Relaxed structures from a DFT study of As substituting for Si at the Σ7 (321)[-111] symmetric tilt grain boundary in diamond-cubic Si

They can include metastable forms and reference structures, such as a clean host or a free molecule. Learned potentials proposed many of the starting structures, and made any amorphous part.

A periodic cell (AsSi251, charge +1), relaxed in r2SCAN:
252
Lattice="12.5729 -5.8805 0 3.1432 11.7609 0 0 0 30.6674" pbc="T T T"
Si 6.677 -1.772 0.155
Si 3.534 4.107 0.154
Si 12.964 4.107 0.158
Si 2.735 6.133 0.948
Si 5.881 0.254 0.951
Si 12.162 6.133 0.95
Si 3.559 0.43 1.091
Si 12.989 0.428 1.088
Si 9.842 6.31 1.089
Si 13.01 -3.333 1.228
Si 9.862 2.548 1.229
Si 6.723 8.429 1.226
Si 2.773 2.526 1.683
Si 12.198 2.519 1.682
Si 9.058 8.406 1.683
Si 9.786 -1.376 2.037
Si 6.644 4.506 2.035
Si 3.506 10.391 2.03
Si 12.118 -1.379 2.202
Si 8.976 4.501 2.204
Si 5.837 10.381 2.205
Si 12.252 -5.074 2.729
Si 9.107 0.803 2.728
Si 5.969 6.686 2.728
Si 6.78 0.822 2.991
Si 3.644 6.702 2.982
Si 13.07 6.707 2.983
Si 9.038 -2.964 3.614
Si 5.898 2.918 3.614
Si 2.763 8.797 3.606
Si 6.691 -2.932 3.807
Si 3.552 2.944 3.806
Si 12.992 2.968 3.799
Si 3.549 -0.886 4.368
Si 12.991 -0.902 4.366
Si 5.92 -0.826 4.443
Si 9.833 4.998 4.364
Si 2.786 5.056 4.434
Si 12.201 5.065 4.436
Si 0.433 1.222 4.99
Si 9.836 1.222 5.003
Si 6.715 7.103 4.993
Si 12.181 1.203 5.09
Si 2.772 1.206 5.155
Si 9.054 7.089 5.154
Si 12.21 -2.579 5.802
Si 9.851 -2.537 5.783
Si 6.702 3.35 5.785
Si 9.065 3.314 5.8
Si 3.568 9.246 5.771
Si 5.934 9.184 5.808
Si 9.059 -0.447 6.514
Si 5.927 5.448 6.516
Si 15.359 5.452 6.518
Si 6.699 -0.414 6.602
Si 3.563 5.449 6.596
Si 13.002 5.476 6.586
Si 9.055 -4.183 7.281
Si 3.562 1.639 7.327
As 12.99 1.643 7.325
Si 5.918 1.697 7.277
Si 9.844 7.524 7.326
Si 2.84 7.58 7.278
Si 13.009 -2.163 7.981
Si 5.924 -2.116 8.029
Si 9.835 3.723 7.991
Si 2.787 3.76 8.034
Si 12.187 3.823 8.048
Si 6.712 9.613 7.993
Si 0.426 -0.036 8.729
Si 9.83 -0.039 8.725
Si 6.707 5.834 8.73
Si 2.787 -0.061 8.76
Si 12.19 -0.108 8.796
Si 9.072 5.823 8.761
Si 9.846 -3.758 9.447
Si 12.204 -3.825 9.441
Si 6.698 2.122 9.449
Si 9.057 2.053 9.446
Si 5.926 7.932 9.432
Si 3.562 8.009 9.468
Si 6.702 -1.678 10.207
Si 3.563 4.197 10.213
Si 12.998 4.197 10.226
Si 9.054 -1.688 10.261
Si 5.912 4.195 10.26
Si 2.774 10.088 10.261
Si 3.582 0.357 10.938
Si 5.941 0.46 10.912
Si 9.866 6.237 10.939
Si 2.803 6.336 10.916
Si 12.223 6.344 10.909
Si 13.019 0.366 10.951
Si 12.984 -3.423 11.611
Si 2.78 2.459 11.593
Si 9.833 2.458 11.616
Si 12.202 2.462 11.599
Si 6.693 8.338 11.61
Si 9.066 8.342 11.589
Si 12.157 -1.346 12.352
Si 9.016 4.54 12.356
Si 5.876 10.419 12.353
Si 9.833 -1.269 12.49
Si 6.691 4.611 12.49
Si 3.551 10.494 12.493
Si 6.73 0.924 13.09
Si 3.592 6.806 13.095
Si 13.019 6.801 13.089
Si 12.233 -5.022 13.18
Si 9.088 0.856 13.183
Si 5.95 6.738 13.18
Si 6.85 -3.002 13.688
Si 3.71 2.879 13.69
Si 13.141 2.88 13.693
Si 9.133 -2.906 14.062
Si 5.992 2.976 14.065
Si 2.85 8.858 14.066
Si 5.906 -0.946 14.185
Si 2.765 4.935 14.185
Si 12.191 4.934 14.185
Si 3.636 -1.657 14.465
Si 13.069 -1.653 14.463
Si 9.922 4.223 14.466
Si 13.015 -3.958 15.172
Si 9.871 1.92 15.174
Si 6.729 7.8 15.173
Si 2.751 1.773 15.494
Si 12.18 1.773 15.495
Si 9.038 7.653 15.494
Si 3.549 -0.252 16.293
Si 12.979 -0.251 16.293
Si 9.835 5.629 16.294
Si 5.871 -0.428 16.427
Si 2.728 5.454 16.427
Si 12.157 5.453 16.428
Si 8.989 -2.547 16.573
Si 5.847 3.334 16.574
Si 2.703 9.215 16.575
Si 6.653 -2.524 17.023
Si 3.51 3.356 17.024
Si 12.94 3.357 17.024
Si 12.21 -4.504 17.377
Si 9.066 1.375 17.379
Si 5.923 7.255 17.378
Si 9.878 -4.499 17.547
Si 6.734 1.381 17.547
Si 3.592 7.261 17.547
Si 9.748 -0.803 18.071
Si 6.605 5.078 18.072
Si 3.462 10.96 18.071
Si 2.643 -0.821 18.328
Si 12.073 -0.821 18.328
Si 8.929 5.059 18.329
Si 12.958 -2.915 18.955
Si 9.814 2.966 18.955
Si 6.671 8.846 18.955
Si 2.732 2.933 19.148
Si 12.161 2.933 19.148
Si 9.018 8.813 19.148
Si 5.873 0.887 19.708
Si 2.73 6.767 19.708
Si 12.16 6.767 19.708
Si 3.504 0.826 19.78
Si 12.933 0.826 19.78
Si 9.79 6.707 19.78
Si 8.995 -1.222 20.335
Si 5.852 4.659 20.335
Si 15.282 4.659 20.335
Si 6.656 -1.205 20.491
Si 3.513 4.676 20.491
Si 12.943 4.676 20.491
Si 9.784 -3.305 21.14
Si 12.144 -3.349 21.123
Si 9.001 2.531 21.124
Si 6.641 2.575 21.14
Si 5.858 8.412 21.123
Si 3.498 8.456 21.14
Si 0.361 0.439 21.85
Si 9.791 0.439 21.85
Si 6.647 6.319 21.85
Si 2.719 0.414 21.939
Si 12.149 0.414 21.939
Si 9.006 6.294 21.939
Si 12.94 -1.695 22.61
Si 9.796 4.185 22.61
Si 6.653 10.066 22.61
Si 5.865 -1.643 22.663
Si 2.722 4.238 22.663
Si 12.152 4.238 22.663
Si 9 -3.73 23.326
Si 5.857 2.15 23.326
Si 2.714 8.031 23.326
Si 3.503 2.117 23.36
Si 12.933 2.117 23.36
Si 9.79 7.997 23.36
Si 9.005 0.043 24.062
Si 6.644 0.063 24.088
Si 3.502 5.944 24.088
Si 5.862 5.924 24.062
Si 12.931 5.944 24.088
Si 15.292 5.924 24.062
Si 9.794 -2.051 24.765
Si 12.152 -2.122 24.779
Si 6.651 3.829 24.765
Si 9.009 3.758 24.779
Si 5.866 9.639 24.78
Si 3.508 9.71 24.765
Si 2.724 1.681 25.539
Si 12.154 1.682 25.54
Si 9.011 7.562 25.54
Si 12.948 -4.194 25.585
Si 9.805 1.687 25.585
Si 6.662 7.567 25.585
Si 3.487 -0.459 26.237
Si 12.917 -0.459 26.237
Si 9.774 5.421 26.237
Si 5.845 -0.357 26.265
Si 2.702 5.524 26.265
Si 12.132 5.524 26.265
Si 6.649 -2.458 26.918
Si 9.019 -2.456 26.938
Si 3.506 3.422 26.918
Si 5.876 3.424 26.938
Si 12.936 3.422 26.919
Si 2.733 9.305 26.938
Si 9.839 -4.538 27.679
Si 6.696 1.343 27.679
Si 3.554 7.223 27.678
Si 12.164 -4.61 27.815
Si 9.021 1.27 27.815
Si 5.879 7.151 27.814
Si 2.695 -0.921 28.417
Si 12.125 -0.922 28.416
Si 8.981 4.959 28.417
Si 9.767 -0.855 28.506
Si 6.624 5.026 28.505
Si 3.481 10.907 28.505
Si 2.577 3.002 29.015
Si 12.006 3.003 29.018
Si 8.863 8.884 29.015
Si 12.867 -2.974 29.387
Si 9.723 2.906 29.387
Si 6.58 8.787 29.386
Si 3.522 0.947 29.514
Si 12.951 0.947 29.512
Si 9.807 6.828 29.513
Si 5.793 1.659 29.79
Si 2.648 7.539 29.788
Si 12.078 7.538 29.79
Si 8.985 -1.919 30.497
Si 5.842 3.963 30.497
Si 2.699 9.843 30.496

A periodic cell (AsSi251, charge +1), relaxed in r2SCAN:
252
Lattice="12.5729 -5.8805 0 3.1432 11.7609 0 0 0 30.6674" pbc="T T T"
Si 6.675 -1.771 0.155
Si 3.534 4.109 0.154
Si 12.961 4.11 0.155
Si 2.731 6.133 0.946
Si 12.163 6.135 0.95
Si 5.879 0.255 0.952
Si 3.558 0.433 1.093
Si 12.985 0.429 1.089
Si 9.842 6.311 1.089
Si 13.008 -3.334 1.226
Si 9.862 2.548 1.228
Si 6.724 8.43 1.225
Si 2.77 2.53 1.684
Si 12.198 2.524 1.68
Si 9.059 8.407 1.683
Si 9.785 -1.374 2.035
Si 6.647 4.506 2.034
Si 3.505 10.391 2.035
Si 12.116 -1.382 2.2
Si 8.978 4.501 2.205
Si 5.836 10.381 2.205
Si 12.25 -5.075 2.729
Si 9.109 0.805 2.731
Si 5.971 6.686 2.725
Si 6.782 0.822 2.99
Si 3.646 6.703 2.978
Si 13.068 6.705 2.986
Si 9.04 -2.963 3.615
Si 5.901 2.919 3.615
Si 2.745 8.789 3.601
Si 6.693 -2.931 3.807
Si 3.555 2.946 3.81
Si 12.974 2.954 3.803
Si 3.551 -0.882 4.365
Si 12.973 -0.897 4.364
Si 5.924 -0.825 4.444
Si 9.836 4.996 4.367
Si 2.768 5.06 4.421
Si 12.206 5.061 4.439
Si 0.433 1.219 4.99
Si 9.852 1.223 5
Si 6.723 7.102 4.987
Si 12.199 1.202 5.136
Si 2.77 1.207 5.156
Si 9.062 7.088 5.155
Si 3.592 9.278 5.746
Si 12.21 -2.581 5.805
Si 9.851 -2.531 5.784
Si 6.709 3.346 5.785
Si 9.073 3.311 5.805
Si 5.95 9.183 5.809
Si 9.066 -0.438 6.515
Si 5.942 5.451 6.517
Si 15.344 5.457 6.528
Si 6.706 -0.413 6.603
Si 3.581 5.409 6.576
Si 12.987 5.473 6.597
Si 9.059 -4.179 7.279
Si 3.566 1.643 7.325
Si 12.927 1.642 7.329
Si 5.921 1.698 7.279
Si 9.847 7.524 7.328
As 2.776 7.577 7.278
Si 12.993 -2.159 7.989
Si 5.93 -2.114 8.029
Si 9.853 3.726 7.992
Si 2.772 3.758 8.043
Si 12.211 3.783 8.035
Si 6.719 9.621 7.995
Si 0.427 -0.038 8.733
Si 9.847 -0.04 8.727
Si 6.715 5.83 8.734
Si 2.787 -0.055 8.762
Si 12.214 -0.078 8.772
Si 9.078 5.819 8.759
Si 9.845 -3.758 9.448
Si 12.203 -3.829 9.441
Si 6.705 2.121 9.449
Si 9.064 2.053 9.439
Si 5.941 7.931 9.43
Si 3.582 8.005 9.511
Si 6.705 -1.678 10.209
Si 3.567 4.191 10.215
Si 12.983 4.2 10.218
Si 9.056 -1.685 10.258
Si 5.915 4.192 10.261
Si 2.758 10.091 10.258
Si 3.585 0.357 10.939
Si 13.003 0.357 10.947
Si 5.943 0.46 10.911
Si 9.867 6.237 10.938
Si 2.786 6.319 10.92
Si 12.226 6.345 10.912
Si 12.981 -3.424 11.611
Si 2.778 2.456 11.595
Si 9.835 2.457 11.612
Si 12.204 2.461 11.597
Si 6.694 8.339 11.614
Si 9.068 8.342 11.588
Si 12.157 -1.348 12.357
Si 9.018 4.538 12.354
Si 5.876 10.42 12.353
Si 9.832 -1.27 12.489
Si 6.694 4.61 12.49
Si 3.552 10.489 12.492
Si 6.732 0.923 13.09
Si 3.593 6.808 13.093
Si 13.017 6.804 13.091
Si 12.232 -5.024 13.179
Si 9.09 0.856 13.181
Si 5.951 6.736 13.18
Si 6.85 -3.002 13.688
Si 3.711 2.879 13.689
Si 13.138 2.879 13.691
Si 9.133 -2.905 14.063
Si 5.993 2.975 14.065
Si 2.847 8.857 14.065
Si 5.906 -0.946 14.184
Si 2.762 4.933 14.181
Si 12.192 4.934 14.185
Si 3.636 -1.657 14.465
Si 13.066 -1.659 14.466
Si 9.922 4.223 14.465
Si 13.016 -3.963 15.172
Si 9.871 1.919 15.173
Si 6.729 7.801 15.173
Si 2.752 1.772 15.493
Si 12.18 1.772 15.495
Si 9.037 7.652 15.494
Si 3.55 -0.252 16.293
Si 12.979 -0.253 16.293
Si 9.835 5.628 16.293
Si 5.871 -0.428 16.427
Si 2.728 5.455 16.424
Si 12.157 5.453 16.428
Si 8.989 -2.547 16.573
Si 5.847 3.334 16.573
Si 2.703 9.215 16.575
Si 6.653 -2.525 17.023
Si 3.511 3.358 17.021
Si 12.939 3.356 17.024
Si 12.209 -4.506 17.378
Si 9.066 1.375 17.378
Si 5.923 7.255 17.378
Si 9.877 -4.5 17.546
Si 6.734 1.381 17.546
Si 3.591 7.261 17.546
Si 9.747 -0.803 18.071
Si 6.605 5.078 18.071
Si 3.462 10.959 18.072
Si 2.643 -0.821 18.328
Si 12.073 -0.822 18.328
Si 8.929 5.059 18.329
Si 12.958 -2.915 18.954
Si 9.814 2.965 18.955
Si 6.671 8.846 18.954
Si 2.731 2.935 19.146
Si 12.161 2.933 19.148
Si 9.018 8.814 19.148
Si 5.873 0.887 19.708
Si 2.729 6.767 19.708
Si 12.159 6.767 19.708
Si 3.504 0.827 19.779
Si 12.933 0.826 19.78
Si 9.79 6.707 19.78
Si 8.995 -1.222 20.334
Si 5.852 4.659 20.334
Si 15.282 4.659 20.335
Si 6.656 -1.204 20.49
Si 3.513 4.676 20.49
Si 12.943 4.676 20.491
Si 9.784 -3.305 21.14
Si 12.144 -3.349 21.123
Si 9.001 2.531 21.123
Si 6.641 2.576 21.14
Si 5.858 8.412 21.123
Si 3.497 8.456 21.14
Si 0.361 0.439 21.85
Si 9.79 0.439 21.849
Si 6.647 6.319 21.849
Si 2.719 0.415 21.938
Si 12.149 0.414 21.939
Si 9.006 6.295 21.939
Si 12.939 -1.695 22.61
Si 9.796 4.185 22.61
Si 6.653 10.066 22.609
Si 5.865 -1.642 22.663
Si 2.721 4.238 22.662
Si 12.151 4.238 22.663
Si 9 -3.73 23.326
Si 5.857 2.151 23.326
Si 2.713 8.031 23.326
Si 3.503 2.117 23.359
Si 12.933 2.117 23.36
Si 9.789 7.998 23.359
Si 9.005 0.043 24.062
Si 6.644 0.064 24.088
Si 3.501 5.944 24.088
Si 5.862 5.924 24.062
Si 12.931 5.944 24.088
Si 15.291 5.924 24.062
Si 9.794 -2.051 24.765
Si 12.152 -2.122 24.779
Si 6.651 3.83 24.765
Si 9.009 3.759 24.779
Si 5.866 9.64 24.78
Si 3.507 9.71 24.766
Si 2.724 1.682 25.539
Si 12.153 1.682 25.54
Si 9.01 7.562 25.539
Si 12.947 -4.194 25.585
Si 9.804 1.687 25.585
Si 6.661 7.568 25.584
Si 3.487 -0.458 26.238
Si 12.917 -0.459 26.237
Si 9.773 5.422 26.237
Si 5.845 -0.356 26.265
Si 2.701 5.524 26.264
Si 12.131 5.524 26.265
Si 6.649 -2.458 26.917
Si 9.019 -2.456 26.937
Si 3.506 3.422 26.918
Si 5.876 3.425 26.938
Si 12.935 3.423 26.918
Si 2.732 9.305 26.939
Si 9.838 -4.537 27.679
Si 6.696 1.344 27.679
Si 3.553 7.224 27.678
Si 12.164 -4.61 27.814
Si 9.021 1.271 27.814
Si 5.878 7.152 27.814
Si 2.695 -0.92 28.418
Si 12.124 -0.922 28.416
Si 8.981 4.96 28.416
Si 9.766 -0.854 28.505
Si 6.624 5.027 28.505
Si 3.48 10.907 28.507
Si 2.576 3.004 29.015
Si 12.005 3.003 29.016
Si 8.863 8.885 29.015
Si 12.866 -2.974 29.386
Si 9.722 2.907 29.387
Si 6.58 8.788 29.385
Si 3.521 0.949 29.516
Si 12.95 0.947 29.512
Si 9.806 6.829 29.513
Si 5.792 1.659 29.791
Si 2.647 7.539 29.787
Si 12.077 7.54 29.79
Si 8.983 -1.917 30.496
Si 5.842 3.964 30.496
Si 2.696 9.842 30.498

A periodic cell (AsSi251, charge +1), relaxed in r2SCAN:
252
Lattice="12.5729 -5.8805 0 3.1432 11.7609 0 0 0 30.6674" pbc="T T T"
Si 6.677 -1.772 0.155
Si 3.534 4.108 0.154
Si 12.963 4.108 0.155
Si 5.878 0.254 0.95
Si 12.163 6.133 0.95
Si 2.734 6.133 0.951
Si 3.557 0.429 1.088
Si 12.988 0.429 1.093
Si 9.842 6.31 1.09
Si 13.01 -3.333 1.227
Si 9.864 2.548 1.227
Si 6.724 8.429 1.229
Si 2.772 2.525 1.681
Si 12.2 2.525 1.683
Si 9.06 8.406 1.684
Si 9.786 -1.372 2.036
Si 6.646 4.507 2.034
Si 3.503 10.387 2.036
Si 12.118 -1.384 2.204
Si 8.977 4.5 2.205
Si 5.835 10.381 2.205
Si 12.248 -5.074 2.726
Si 9.107 0.806 2.728
Si 5.968 6.686 2.73
Si 6.782 0.822 2.986
Si 3.643 6.707 2.983
Si 13.067 6.701 2.987
Si 9.041 -2.965 3.611
Si 5.901 2.918 3.613
Si 2.755 8.798 3.614
Si 6.692 -2.933 3.811
Si 3.555 2.948 3.802
Si 12.981 2.952 3.804
Si 3.554 -0.889 4.366
Si 12.993 -0.865 4.359
Si 5.924 -0.823 4.44
Si 9.836 4.995 4.366
Si 2.788 5.056 4.433
Si 12.206 5.057 4.439
Si 0.438 1.206 4.993
Si 9.854 1.226 4.991
Si 6.714 7.103 4.995
Si 2.776 1.207 5.146
Si 12.192 1.214 5.149
Si 9.054 7.085 5.154
Si 12.192 -2.578 5.741
Si 9.832 -2.529 5.792
Si 9.071 3.309 5.803
Si 6.71 3.351 5.782
Si 3.572 9.231 5.78
Si 5.931 9.188 5.804
Si 9.059 -0.428 6.51
Si 5.927 5.442 6.517
Si 15.347 5.439 6.511
Si 6.698 -0.413 6.602
Si 3.563 5.483 6.589
Si 12.989 5.462 6.598
Si 9.054 -4.192 7.275
Si 3.56 1.626 7.321
Si 5.921 1.703 7.276
Si 12.999 1.652 7.312
Si 9.841 7.523 7.327
Si 2.78 7.587 7.279
Si 5.924 -2.115 8.028
As 12.996 -2.148 7.991
Si 9.852 3.732 7.989
Si 2.844 3.767 8.029
Si 12.205 3.766 8.03
Si 6.714 9.608 7.99
Si 0.43 -0.054 8.716
Si 9.831 -0.049 8.728
Si 6.707 5.84 8.729
Si 2.79 -0.067 8.764
Si 12.193 -0.003 8.784
Si 9.069 5.819 8.758
Si 9.827 -3.752 9.444
Si 6.703 2.119 9.448
Si 9.065 2.057 9.436
Si 5.923 7.935 9.437
Si 3.566 8.012 9.448
Si 12.183 -3.871 9.475
Si 6.697 -1.681 10.209
Si 3.56 4.206 10.228
Si 12.989 4.201 10.206
Si 9.047 -1.683 10.266
Si 5.916 4.196 10.252
Si 2.764 10.081 10.261
Si 3.584 0.354 10.94
Si 5.943 0.461 10.911
Si 9.866 6.24 10.934
Si 12.227 6.339 10.913
Si 2.806 6.353 10.914
Si 13.023 0.355 10.957
Si 12.991 -3.412 11.624
Si 2.786 2.456 11.597
Si 9.835 2.456 11.61
Si 12.205 2.465 11.588
Si 6.695 8.338 11.61
Si 9.066 8.341 11.592
Si 9.018 4.539 12.35
Si 12.154 -1.34 12.362
Si 5.875 10.418 12.355
Si 9.829 -1.269 12.493
Si 6.69 4.611 12.487
Si 3.551 10.492 12.489
Si 6.731 0.924 13.091
Si 3.593 6.807 13.096
Si 13.016 6.804 13.091
Si 12.231 -5.026 13.179
Si 9.089 0.859 13.181
Si 5.951 6.738 13.18
Si 6.851 -3.002 13.689
Si 3.712 2.882 13.694
Si 13.139 2.875 13.688
Si 9.133 -2.906 14.067
Si 5.995 2.977 14.065
Si 2.848 8.859 14.065
Si 5.906 -0.946 14.185
Si 2.764 4.936 14.186
Si 12.19 4.931 14.181
Si 3.637 -1.658 14.466
Si 13.069 -1.656 14.469
Si 9.919 4.223 14.463
Si 13.017 -3.96 15.172
Si 9.871 1.92 15.174
Si 6.73 7.799 15.174
Si 2.753 1.771 15.495
Si 12.18 1.772 15.493
Si 9.039 7.653 15.495
Si 3.55 -0.253 16.294
Si 12.979 -0.251 16.296
Si 9.835 5.627 16.292
Si 5.872 -0.428 16.428
Si 2.729 5.453 16.429
Si 12.157 5.451 16.425
Si 8.989 -2.547 16.575
Si 5.847 3.334 16.574
Si 2.704 9.214 16.574
Si 6.653 -2.525 17.025
Si 3.511 3.356 17.024
Si 12.94 3.355 17.023
Si 12.209 -4.507 17.377
Si 9.066 1.375 17.379
Si 5.924 7.255 17.378
Si 9.877 -4.502 17.545
Si 6.735 1.38 17.547
Si 3.592 7.261 17.547
Si 9.748 -0.803 18.072
Si 6.605 5.078 18.072
Si 3.462 10.958 18.071
Si 2.643 -0.822 18.329
Si 12.072 -0.822 18.33
Si 8.93 5.058 18.328
Si 12.958 -2.916 18.954
Si 9.815 2.965 18.955
Si 6.671 8.845 18.955
Si 2.732 2.932 19.148
Si 12.161 2.932 19.148
Si 9.018 8.813 19.149
Si 5.873 0.886 19.709
Si 2.73 6.767 19.709
Si 12.16 6.766 19.708
Si 3.504 0.825 19.781
Si 12.934 0.826 19.781
Si 9.79 6.706 19.78
Si 8.995 -1.222 20.336
Si 5.852 4.658 20.335
Si 15.282 4.658 20.335
Si 6.656 -1.205 20.491
Si 3.513 4.676 20.491
Si 12.943 4.675 20.491
Si 12.144 -3.35 21.123
Si 9.784 -3.306 21.14
Si 9.001 2.53 21.124
Si 6.641 2.575 21.141
Si 5.858 8.411 21.124
Si 3.498 8.456 21.141
Si 0.361 0.438 21.85
Si 2.719 0.413 21.939
Si 9.791 0.438 21.85
Si 12.149 0.413 21.939
Si 6.647 6.319 21.85
Si 9.006 6.294 21.939
Si 12.939 -1.696 22.61
Si 9.796 4.184 22.61
Si 6.653 10.065 22.61
Si 5.865 -1.643 22.663
Si 2.722 4.237 22.663
Si 12.152 4.237 22.663
Si 9 -3.731 23.326
Si 5.857 2.15 23.327
Si 2.714 8.03 23.326
Si 3.503 2.116 23.36
Si 12.933 2.116 23.36
Si 9.79 7.997 23.36
Si 9.005 0.042 24.062
Si 6.644 0.063 24.089
Si 3.501 5.943 24.089
Si 5.862 5.923 24.063
Si 12.931 5.943 24.089
Si 15.292 5.923 24.063
Si 9.794 -2.052 24.765
Si 12.152 -2.123 24.78
Si 6.651 3.829 24.765
Si 9.009 3.758 24.78
Si 5.866 9.638 24.78
Si 3.508 9.709 24.766
Si 2.724 1.681 25.54
Si 12.154 1.681 25.54
Si 9.01 7.561 25.54
Si 12.948 -4.194 25.585
Si 9.805 1.686 25.585
Si 6.661 7.567 25.586
Si 3.487 -0.46 26.237
Si 12.917 -0.46 26.237
Si 9.774 5.421 26.238
Si 5.845 -0.357 26.266
Si 2.702 5.524 26.266
Si 12.131 5.523 26.266
Si 6.649 -2.459 26.918
Si 9.019 -2.457 26.938
Si 3.506 3.422 26.917
Si 5.876 3.424 26.938
Si 12.936 3.421 26.919
Si 2.733 9.304 26.939
Si 9.839 -4.538 27.679
Si 6.696 1.343 27.679
Si 3.553 7.223 27.68
Si 12.164 -4.611 27.815
Si 9.021 1.27 27.815
Si 5.878 7.151 27.816
Si 2.695 -0.922 28.417
Si 12.124 -0.922 28.417
Si 8.981 4.959 28.417
Si 9.767 -0.855 28.506
Si 6.624 5.026 28.506
Si 3.481 10.906 28.506
Si 2.576 3.003 29.015
Si 12.006 3.002 29.017
Si 8.864 8.883 29.016
Si 12.866 -2.974 29.386
Si 9.722 2.906 29.387
Si 6.581 8.787 29.388
Si 3.521 0.947 29.513
Si 12.949 0.945 29.516
Si 9.807 6.827 29.514
Si 5.791 1.659 29.79
Si 2.647 7.539 29.792
Si 12.078 7.538 29.79
Si 8.985 -1.919 30.497
Si 5.842 3.963 30.497
Si 2.698 9.844 30.498
